Relaxed crystal structures

Dy2Fe17C3 (R-3m), relaxed in r2SCAN:
{"group": "R-3m", "cell": {"a": 8.699, "c": 12.532}, "sites": [["Dy", "6c", 0, 0, 0.3414], ["Fe", "6c", 0, 0, 0.0963], ["Fe", "9d", 0.5, 0, 0.5], ["Fe", "18f", 0.2834, 0, 0], ["Fe", "18h", 0.1628, 0.8372, 0.1796], ["C", "9e", 0.5, 0, 0]]}

DyFeBr (R-3m), relaxed in r2SCAN:
{"group": "R-3m", "cell": {"a": 3.867, "c": 33.802}, "sites": [["Dy", "6c", 0, 0, 0.0585], ["Fe", "6c", 0, 0, 0.335], ["Br", "6c", 0, 0, 0.2185]]}

DyFeSi (P4/nmm), relaxed in r2SCAN:
{"group": "P4/nmm", "origin": 2, "cell": {"a": 4.058, "c": 6.561}, "sites": [["Dy", "2c", 0.25, 0.25, 0.3233], ["Fe", "2a", 0.75, 0.25, 0], ["Si", "2c", 0.25, 0.25, 0.8019]]}

Y2Fe17C2 (C2/m), relaxed in r2SCAN:
{"group": "C2/m", "cell": {"a": 9.693, "b": 8.642, "c": 6.513, "beta": 98.36}, "sites": [["Y", "4i", 0.343, 0, 0.1611], ["Fe", "2a", 0, 0, 0], ["Fe", "4f", 0.25, 0.25, 0.5], ["Fe", "4h", 0, 0.292, 0.5], ["Fe", "4i", 0.0968, 0, 0.4047], ["Fe", "4i", 0.3445, 0, 0.6462], ["Fe", "8j", 0.0973, 0.2457, 0.1581], ["Fe", "8j", 0.1415, 0.1429, 0.782], ["C", "4e", 0.25, 0.25, 0]]}
